Relaxed structures from a DFT study of AlMe2(OiPr) adsorbed on hydroxylated anatase TiO2(001), with 4.7 terminal OH per nm²

They can include metastable forms and reference structures, such as a clean host or a free molecule. Learned potentials proposed many of the starting structures, and made any amorphous part.

A slab (AlC5H25O79Ti36), relaxed in r2SCAN+rVV10 with the first 63 atoms held:
146
Lattice="11.3252 0 0 0 11.3252 0 0 0 36" pbc="T T F"
H 8.209 0.358 5
H 1.219 0.565 5.51
H 5.074 3.08 5.616
O 7.602 0.597 5.709
H 11.316 2.146 5.725
O 0.296 0.587 5.818
O 3.492 0.589 5.821
H 3.692 1.567 5.768
H 7.426 2.144 5.76
O 11.254 3.138 5.788
O 4.137 3.077 5.883
O 7.269 3.125 5.881
O 0.017 5.879 6.621
O 3.733 5.895 6.627
O 7.56 5.909 6.598
O 11.28 9.149 6.622
O 3.805 9.166 6.598
O 7.571 9.197 6.658
Ti 11.31 4.165 7.205
Ti 3.755 10.856 7.22
Ti 7.536 10.867 7.233
Ti 3.772 4.221 7.28
Ti 7.527 4.213 7.252
Ti 11.322 10.812 7.269
Ti -0.001 7.499 7.414
Ti 3.772 7.538 7.405
Ti 7.549 7.511 7.417
O 9.453 11.131 7.65
O 5.666 11.151 7.643
O 1.909 3.917 7.657
O 9.411 4.004 7.693
O 5.644 4.198 7.778
O 5.663 7.532 7.775
O 9.434 7.519 7.785
O 1.884 7.566 7.78
O 1.871 10.9 7.752
O 3.765 3.738 9.233
O 7.541 3.722 9.218
O 11.323 3.737 9.187
O 7.551 11.246 9.197
O 11.315 11.25 9.237
O 3.781 11.277 9.204
O 3.774 7.502 9.328
O 7.546 7.479 9.333
O 11.324 7.494 9.337
Ti 1.874 3.714 9.639
Ti 9.431 3.734 9.633
Ti 5.655 11.305 9.639
Ti 9.438 11.298 9.65
Ti 5.659 3.75 9.663
Ti 1.887 7.501 9.727
Ti 5.658 7.518 9.728
Ti 9.437 7.51 9.728
Ti 1.89 11.271 9.658
O 1.877 1.839 10.058
O 5.665 1.846 10.059
O 9.434 1.844 10.06
O 1.883 5.615 10.093
O 5.657 5.631 10.125
O 9.435 5.617 10.103
O 1.894 9.389 10.119
O 5.66 9.404 10.093
O 9.427 9.398 10.096
O 1.899 11.289 11.646
O 5.661 11.295 11.619
O 9.437 11.284 11.639
O 1.816 3.716 11.651
O 5.733 3.723 11.671
O 9.424 3.73 11.676
O 1.929 7.508 11.701
O 5.618 7.521 11.711
O 9.431 7.517 11.684
Ti 9.436 9.411 12.04
Ti 1.868 1.847 12.077
Ti 5.694 1.842 12.075
Ti 9.44 1.866 12.077
Ti 1.861 5.585 12.087
Ti 5.672 5.585 12.105
Ti 9.425 5.607 12.115
Ti 1.954 9.408 12.062
Ti 5.608 9.418 12.051
O 0.023 9.385 12.443
O 7.532 9.388 12.442
O 7.574 1.795 12.503
O 11.309 1.795 12.506
O 3.78 1.914 12.475
O 3.772 5.528 12.473
O 11.302 5.647 12.515
O 3.78 9.477 12.49
O 7.538 5.666 12.554
O 5.693 1.618 14.007
O 1.869 1.689 14.022
O 1.875 5.721 14.014
O 9.439 9.391 13.993
O 5.639 9.536 14.032
O 9.441 1.741 14.069
O 5.635 5.606 14.103
O 9.436 5.816 14.07
O 1.923 9.499 14.053
Ti 0.02 9.391 14.324
Ti 7.539 9.385 14.332
Ti 3.784 1.616 14.423
Ti 3.774 5.904 14.415
Ti 7.573 1.411 14.495
Ti 11.313 1.428 14.496
Ti 11.319 6.026 14.512
Ti 3.792 9.422 14.55
Ti 7.542 6.011 14.551
O 3.792 7.619 14.705
O 0.052 7.743 15.08
O 7.466 7.742 15.092
O 7.598 11.074 15.098
O 11.297 11.089 15.078
O 3.756 11.292 15.202
O 3.837 2.694 15.793
O 0.045 2.438 16.04
O 7.496 2.436 16.019
H 3.718 3.677 16.029
O 0.111 5.033 15.976
O 7.588 5.024 16
H 0.05 4.046 16.087
H 7.573 4.034 16.101
O 3.449 5.13 16.106
H 2.517 5.175 16.371
O 3.885 9.353 16.577
H 0.438 2.013 16.815
H 7.005 2.054 16.764
H 1.915 7.599 16.82
H 4.394 7.408 16.971
Al 3.806 11.124 17.041
H 1.237 0.005 17.285
H 6.358 0.157 17.295
C 3.876 8.221 17.48
H 5.412 1.61 17.747
C 2.439 7.822 17.75
C 5.462 0.517 17.811
C 2.107 0.345 17.856
H 2.096 1.441 17.909
H 1.907 8.63 18.257
H 2.408 6.937 18.388
H 5.651 8.897 18.516
C 4.633 8.578 18.743
H 5.582 0.276 18.871
H 1.978 11.316 18.883
H 4.128 9.374 19.298
H 4.685 7.702 19.392

A slab (AlC5H25O79Ti36), relaxed in r2SCAN+rVV10 with the first 63 atoms held:
146
Lattice="11.3252 0 0 0 11.3252 0 0 0 36" pbc="T T F"
H 8.209 0.358 5
H 1.219 0.565 5.51
H 5.074 3.08 5.616
O 7.602 0.597 5.709
H 11.316 2.146 5.725
O 0.296 0.587 5.818
O 3.492 0.589 5.821
H 3.692 1.567 5.768
H 7.426 2.144 5.76
O 11.254 3.138 5.788
O 4.137 3.077 5.883
O 7.269 3.125 5.881
O 0.017 5.879 6.621
O 3.733 5.895 6.627
O 7.56 5.909 6.598
O 11.28 9.149 6.622
O 3.805 9.166 6.598
O 7.571 9.197 6.658
Ti 11.31 4.165 7.205
Ti 3.755 10.856 7.22
Ti 7.536 10.867 7.233
Ti 3.772 4.221 7.28
Ti 7.527 4.213 7.252
Ti 11.322 10.812 7.269
Ti -0.001 7.499 7.414
Ti 3.772 7.538 7.405
Ti 7.549 7.511 7.417
O 9.453 11.131 7.65
O 5.666 11.151 7.643
O 1.909 3.917 7.657
O 9.411 4.004 7.693
O 5.644 4.198 7.778
O 5.663 7.532 7.775
O 9.434 7.519 7.785
O 1.884 7.566 7.78
O 1.871 10.9 7.752
O 3.765 3.738 9.233
O 7.541 3.722 9.218
O 11.323 3.737 9.187
O 7.551 11.246 9.197
O 11.315 11.25 9.237
O 3.781 11.277 9.204
O 3.774 7.502 9.328
O 7.546 7.479 9.333
O 11.324 7.494 9.337
Ti 1.874 3.714 9.639
Ti 9.431 3.734 9.633
Ti 5.655 11.305 9.639
Ti 9.438 11.298 9.65
Ti 5.659 3.75 9.663
Ti 1.887 7.501 9.727
Ti 5.658 7.518 9.728
Ti 9.437 7.51 9.728
Ti 1.89 11.271 9.658
O 1.877 1.839 10.058
O 5.665 1.846 10.059
O 9.434 1.844 10.06
O 1.883 5.615 10.093
O 5.657 5.631 10.125
O 9.435 5.617 10.103
O 1.894 9.389 10.119
O 5.66 9.404 10.093
O 9.427 9.398 10.096
O 5.645 11.289 11.611
O 9.429 11.298 11.642
O 1.859 3.72 11.664
O 5.663 3.728 11.704
O 9.449 3.728 11.681
O 1.913 7.495 11.695
O 5.663 7.529 11.674
O 9.409 7.506 11.687
O 1.89 11.293 11.655
Ti 1.904 9.407 12.026
Ti 5.658 9.418 12.021
Ti 9.411 9.418 12.014
Ti 1.851 1.85 12.12
Ti 5.641 1.839 12.092
Ti 9.452 1.867 12.11
Ti 1.874 5.582 12.11
Ti 5.671 5.611 12.11
Ti 9.45 5.603 12.121
O 3.78 9.419 12.426
O 7.535 9.42 12.419
O 11.32 9.381 12.358
O 3.753 1.835 12.537
O 7.553 1.801 12.518
O 11.307 1.807 12.54
O 3.768 5.625 12.537
O 0.01 5.665 12.539
O 7.559 5.62 12.554
O 5.658 1.471 13.991
O 5.658 6.014 14.012
O 1.883 9.425 13.969
O 5.659 9.413 13.992
O 9.43 9.384 13.954
O 1.877 1.744 14.105
O 9.4 1.807 14.134
O 1.907 5.679 14.134
O 9.443 5.747 14.106
Ti 11.317 9.392 14.234
Ti 3.774 9.412 14.342
Ti 7.544 9.397 14.341
Ti 3.774 1.409 14.516
Ti 7.547 1.395 14.473
Ti 3.774 6.075 14.486
Ti 7.547 6.08 14.524
Ti 0.019 1.558 14.62
Ti 0.017 5.938 14.573
H 10.16 3.743 14.812
O 11.28 11.12 14.847
O 0.024 7.693 14.93
O 11.117 3.747 14.978
O 3.714 7.755 15.107
O 7.59 7.777 15.147
O 3.732 11.04 15.14
O 7.605 11.049 15.114
O 7.162 2.478 15.921
O 4.147 5 15.936
O 7.341 5.048 15.947
O 3.994 2.421 15.956
H 3.924 3.412 16.035
H 7.373 4.053 16.02
H 6.238 2.389 16.213
H 5.063 5.095 16.249
O 0.083 1.831 16.497
O 0.029 5.622 16.463
H 1.361 10.694 16.8
H 10.06 10.781 16.93
Al 0.007 3.752 16.962
H 0.145 6.349 17.08
H 2.275 0.716 17.487
H 8.837 3.127 17.5
H 2.439 4.511 17.511
C 1.39 0.093 17.614
C 0.136 0.942 17.649
C 10.173 0.152 17.76
H 9.312 0.822 17.771
C 9.634 3.708 17.969
C 1.701 3.854 17.975
H 9.229 4.708 18.148
H 2.208 2.91 18.187
H 0.205 1.616 18.51
H 1.483 10.875 18.557
H 10.176 10.91 18.693
H 1.466 4.307 18.948
H 9.797 3.256 18.955

A slab (AlC5H25O79Ti36), relaxed in r2SCAN+rVV10 with the first 63 atoms held:
146
Lattice="11.3252 0 0 0 11.3252 0 0 0 36" pbc="T T F"
H 8.209 0.358 5
H 1.219 0.565 5.51
H 5.074 3.08 5.616
O 7.602 0.597 5.709
H 11.316 2.146 5.725
O 0.296 0.587 5.818
O 3.492 0.589 5.821
H 3.692 1.567 5.768
H 7.426 2.144 5.76
O 11.254 3.138 5.788
O 4.137 3.077 5.883
O 7.269 3.125 5.881
O 0.017 5.879 6.621
O 3.733 5.895 6.627
O 7.56 5.909 6.598
O 11.28 9.149 6.622
O 3.805 9.166 6.598
O 7.571 9.197 6.658
Ti 11.31 4.165 7.205
Ti 3.755 10.856 7.22
Ti 7.536 10.867 7.233
Ti 3.772 4.221 7.28
Ti 7.527 4.213 7.252
Ti 11.322 10.812 7.269
Ti -0.001 7.499 7.414
Ti 3.772 7.538 7.405
Ti 7.549 7.511 7.417
O 9.453 11.131 7.65
O 5.666 11.151 7.643
O 1.909 3.917 7.657
O 9.411 4.004 7.693
O 5.644 4.198 7.778
O 5.663 7.532 7.775
O 9.434 7.519 7.785
O 1.884 7.566 7.78
O 1.871 10.9 7.752
O 3.765 3.738 9.233
O 7.541 3.722 9.218
O 11.323 3.737 9.187
O 7.551 11.246 9.197
O 11.315 11.25 9.237
O 3.781 11.277 9.204
O 3.774 7.502 9.328
O 7.546 7.479 9.333
O 11.324 7.494 9.337
Ti 1.874 3.714 9.639
Ti 9.431 3.734 9.633
Ti 5.655 11.305 9.639
Ti 9.438 11.298 9.65
Ti 5.659 3.75 9.663
Ti 1.887 7.501 9.727
Ti 5.658 7.518 9.728
Ti 9.437 7.51 9.728
Ti 1.89 11.271 9.658
O 1.877 1.839 10.058
O 5.665 1.846 10.059
O 9.434 1.844 10.06
O 1.883 5.615 10.093
O 5.657 5.631 10.125
O 9.435 5.617 10.103
O 1.894 9.389 10.119
O 5.66 9.404 10.093
O 9.427 9.398 10.096
O 1.933 3.722 11.649
O 5.648 11.284 11.61
O 5.661 3.716 11.694
O 9.367 3.727 11.655
O 1.886 7.503 11.682
O 5.655 7.529 11.699
O 9.447 7.508 11.68
O 1.845 11.293 11.67
O 9.478 11.292 11.654
Ti 5.667 9.413 12.043
Ti 5.646 1.828 12.079
Ti 1.888 1.868 12.083
Ti 9.415 1.876 12.071
Ti 1.908 5.603 12.091
Ti 5.667 5.591 12.111
Ti 9.409 5.603 12.098
Ti 1.834 9.407 12.058
Ti 9.498 9.409 12.057
O 7.572 9.41 12.443
O 3.76 1.8 12.522
O 7.54 1.764 12.482
O 11.309 1.913 12.476
O 0.003 5.521 12.494
O 3.787 5.626 12.519
O 7.533 5.633 12.536
O 0.006 9.343 12.486
O 3.758 9.433 12.451
O 5.665 1.527 14.005
O 1.908 5.887 14.02
O 9.43 5.863 14.017
O 1.86 9.343 14.039
O 9.476 9.316 14.036
O 5.666 9.497 13.995
O 1.871 1.863 14.079
O 9.394 1.891 14.069
O 5.648 5.788 14.081
Ti 3.774 9.445 14.339
Ti 7.577 9.398 14.338
Ti 11.319 1.602 14.426
Ti 11.323 5.897 14.433
Ti 7.551 1.423 14.457
Ti 3.771 1.462 14.512
Ti 3.792 6.089 14.491
Ti 7.549 6.056 14.536
Ti 0.023 9.399 14.547
O 11.25 11.229 14.697
O 3.812 7.765 15.088
O 7.497 7.768 15.12
O 3.677 11.091 15.12
O 7.658 11.084 15.083
O 11.295 7.559 15.214
O 0.033 4.806 15.785
O 3.993 2.5 15.93
O 7.259 2.487 15.946
H 3.871 3.488 16.029
H 7.562 4.05 16.029
O 3.708 5.047 16.006
O 7.622 5.042 15.965
H 11.303 3.828 16.053
O 11.227 2.358 16.153
H 6.337 2.467 16.255
O 0.241 9.507 16.553
H 10.496 2.106 16.727
H 3.167 5.394 16.735
H 0.857 0.106 16.87
H 9.679 11.308 16.989
Al 0.044 7.746 17.059
H 2.581 7.273 17.278
C 0.364 10.641 17.438
H 8.838 8.012 17.503
H 1.576 5.846 17.695
H 9.359 6.373 17.829
C 1.676 6.934 17.791
C 9.654 7.422 17.928
C 10.302 11.089 17.86
H 2.21 9.904 18.286
H 9.805 10.305 18.435
H 10.368 0.652 18.494
C 1.238 10.27 18.619
H 1.813 7.139 18.856
H 9.689 7.638 19.001
H 0.766 9.502 19.239
H 1.399 11.151 19.243

A slab (AlC5H25O79Ti36), relaxed in r2SCAN+rVV10 with the first 63 atoms held:
146
Lattice="11.3252 0 0 0 11.3252 0 0 0 36" pbc="T T F"
H 8.209 0.358 5
H 1.219 0.565 5.51
H 5.074 3.08 5.616
O 7.602 0.597 5.709
H 11.316 2.146 5.725
O 0.296 0.587 5.818
O 3.492 0.589 5.821
H 3.692 1.567 5.768
H 7.426 2.144 5.76
O 11.254 3.138 5.788
O 4.137 3.077 5.883
O 7.269 3.125 5.881
O 0.017 5.879 6.621
O 3.733 5.895 6.627
O 7.56 5.909 6.598
O 11.28 9.149 6.622
O 3.805 9.166 6.598
O 7.571 9.197 6.658
Ti 11.31 4.165 7.205
Ti 3.755 10.856 7.22
Ti 7.536 10.867 7.233
Ti 3.772 4.221 7.28
Ti 7.527 4.213 7.252
Ti 11.322 10.812 7.269
Ti -0.001 7.499 7.414
Ti 3.772 7.538 7.405
Ti 7.549 7.511 7.417
O 9.453 11.131 7.65
O 5.666 11.151 7.643
O 1.909 3.917 7.657
O 9.411 4.004 7.693
O 5.644 4.198 7.778
O 5.663 7.532 7.775
O 9.434 7.519 7.785
O 1.884 7.566 7.78
O 1.871 10.9 7.752
O 3.765 3.738 9.233
O 7.541 3.722 9.218
O 11.323 3.737 9.187
O 7.551 11.246 9.197
O 11.315 11.25 9.237
O 3.781 11.277 9.204
O 3.774 7.502 9.328
O 7.546 7.479 9.333
O 11.324 7.494 9.337
Ti 1.874 3.714 9.639
Ti 9.431 3.734 9.633
Ti 5.655 11.305 9.639
Ti 9.438 11.298 9.65
Ti 5.659 3.75 9.663
Ti 1.887 7.501 9.727
Ti 5.658 7.518 9.728
Ti 9.437 7.51 9.728
Ti 1.89 11.271 9.658
O 1.877 1.839 10.058
O 5.665 1.846 10.059
O 9.434 1.844 10.06
O 1.883 5.615 10.093
O 5.657 5.631 10.125
O 9.435 5.617 10.103
O 1.894 9.389 10.119
O 5.66 9.404 10.093
O 9.427 9.398 10.096
O 1.912 11.289 11.646
O 5.65 11.288 11.612
O 9.42 11.3 11.634
O 1.85 3.715 11.673
O 5.678 3.721 11.696
O 9.445 3.723 11.674
O 1.901 7.505 11.689
O 5.648 7.52 11.69
O 9.428 7.516 11.688
Ti 1.908 9.404 12.039
Ti 5.649 9.412 12.034
Ti 9.422 9.416 12.025
Ti 1.903 1.847 12.096
Ti 5.657 1.841 12.082
Ti 9.425 1.867 12.083
Ti 1.905 5.595 12.115
Ti 5.65 5.604 12.138
Ti 9.417 5.601 12.111
O 0.001 9.426 12.409
O 7.54 9.401 12.424
O 3.773 1.841 12.521
O 7.562 1.809 12.519
O 11.31 1.783 12.528
O 11.317 5.644 12.526
O 3.776 9.394 12.451
O 3.766 5.57 12.551
O 7.55 5.616 12.557
O 5.673 1.482 13.991
O 1.877 9.447 13.992
O 5.663 9.457 13.992
O 9.438 9.471 13.965
O 1.885 1.647 14.058
O 9.427 1.779 14.115
O 9.451 5.839 14.059
O 1.854 5.894 14.056
O 5.664 5.909 14.069
Ti 7.544 9.421 14.344
Ti 11.324 9.464 14.305
Ti 3.775 9.406 14.39
Ti 3.789 1.395 14.509
Ti 7.547 1.419 14.491
Ti 11.315 1.463 14.47
Ti 7.549 6.084 14.546
Ti 11.312 6.124 14.458
Ti 3.772 6.068 14.569
O 11.288 7.791 15.046
O 7.585 7.802 15.132
O 7.594 11.082 15.13
O 11.309 11.123 15.095
O 3.752 7.803 15.193
O 3.748 11.053 15.185
O 3.964 2.488 15.896
O 7.193 2.529 15.921
O 0.128 2.637 15.915
H 3.911 3.508 15.863
O 3.699 4.985 15.896
H 7.528 4.091 16.05
H 11.223 4.132 15.975
O 7.592 5.081 15.985
O 11.309 5.142 16.077
H 6.26 2.514 16.194
H 0.971 2.613 16.391
H 2.718 4.742 16.918
H 1.838 7.648 17.275
O 2.056 4.441 17.669
Al 0.51 5.506 17.814
H 0.221 8.059 17.836
C 1.056 7.37 17.988
H 2.243 1.831 18.229
H 3.837 3.683 18.311
H 10.349 3.589 18.677
C 2.847 3.834 18.747
H 9.59 5.149 18.927
C 10.548 4.621 18.984
H 1.451 7.57 18.99
C 2.232 2.497 19.094
H 1.205 2.622 19.442
H 3.361 5.744 19.606
H 2.808 2.019 19.888
C 2.94 4.788 19.918
H 10.83 4.598 20.04
H 1.957 4.96 20.361
H 3.586 4.364 20.688

The free adsorbate (AlC5H13O), relaxed in r2SCAN+rVV10:
20
AlC5H13O
Al 0.378 1.254 -0.287
C -1.331 1.716 0.531
H -1.576 1.081 1.386
H -2.149 1.595 -0.187
H -1.361 2.755 0.868
C 1.629 2.579 -0.957
H 1.151 3.262 -1.665
H 2.486 2.125 -1.456
H 2.014 3.207 -0.147
C -1.048 -1.831 -0.707
C 0.363 -1.645 -0.168
C 0.432 -1.892 1.331
O 0.859 -0.36 -0.477
H -1.397 -2.852 -0.545
H -1.075 -1.625 -1.778
H -1.74 -1.151 -0.203
H 1.023 -2.366 -0.668
H 1.448 -1.734 1.695
H -0.237 -1.205 1.858
H 0.131 -2.913 1.575
